Relaxed point defects in Al2AsSb (P-4m2)

Each is one defect in a periodic cell, named by the atoms that it adds and removes. Nearby atoms may have rearranged, and its site needn't be the most stable one. Unless it was free, the lattice is the bulk crystal's, which may come from another functional.

One Al vacancy (Al31As16Sb16), relaxed in r2SCAN+rVV10:
63
Lattice="0 0 -11.8379 -8.3553 8.3553 -5.919 16.7107 0 11.8379" pbc="T T T"
Al -1.977 4.211 -13.169
As -4.11 4.182 -11.852
As 0 0.02 -11.727
As 0 4.157 -11.727
Al -4.172 6.278 -10.489
Al 0 6.291 -10.539
Sb -1.588 2.089 -8.949
Sb 1.588 2.089 -8.949
Sb -2.075 6.294 -8.891
Sb 2.075 6.294 -8.891
Al 2.018 0.014 -7.312
Al 6.237 0.022 -7.301
Al -2.018 4.164 -7.312
Al 2.018 4.164 -7.312
Al 6.237 4.155 -7.301
Al -6.378 8.322 -7.25
Al 6.378 8.322 -7.25
As 4.139 0.023 -5.952
As -4.139 4.155 -5.952
As 4.139 4.155 -5.952
As 0 4.217 -5.871
As -4.245 8.351 -5.933
As 4.245 8.351 -5.933
Al 4.134 2.089 -4.551
Al 8.355 2.089 -4.556
Al 8.355 6.242 -4.62
Al -4.184 6.255 -4.57
Al 4.184 6.255 -4.57
Al 0 2.089 -4.533
Al 0 6.314 -4.533
Sb 6.249 2.089 -2.978
Sb 10.462 2.089 -2.978
Sb 6.28 6.239 -2.972
Sb 10.43 6.239 -2.972
Sb -2.1 6.281 -2.973
Sb 2.1 6.281 -2.973
Sb -2.072 2.089 -2.922
Sb 2.072 2.089 -2.922
Al 6.233 0.016 -1.353
Al 10.477 0.016 -1.353
Al 6.233 4.161 -1.353
Al 10.477 4.161 -1.353
Al 1.977 4.211 -1.331
As 8.355 0.023 -0.015
As 4.11 4.182 -0.014
As 8.355 4.154 -0.015
As 8.355 8.316 0.048
Al 3.915 2.089 1.321
Al 12.796 2.089 1.321
Al 4.172 6.278 1.349
Al 8.355 2.089 1.374
Al 8.355 6.219 1.386
Sb 6.121 2.089 2.898
Sb 10.589 2.089 2.898
Sb 6.255 6.252 2.945
Sb 10.456 6.252 2.945
Al 10.474 0.022 4.537
Al 14.693 0.014 4.526
Al 10.474 4.155 4.537
As 8.355 0.048 5.871
As 12.572 0.023 5.886
As 8.355 4.13 5.871
Al 12.577 2.089 7.287
